Relaxed crystal structures

ZrB (Pnma), relaxed in r2SCAN:
{"group": "Pnma", "cell": {"a": 6.624, "b": 3.254, "c": 5.045}, "sites": [["Zr", "4c", 0.1776, 0.25, 0.1279], ["B", "4c", 0.0274, 0.25, 0.5881]]}

HfB (R-3m), relaxed in r2SCAN:
{"group": "R-3m", "cell": {"a": 3.152, "c": 18.421}, "sites": [["Hf", "6c", 0, 0, 0.0928], ["B", "6c", 0, 0, 0.3339]]}
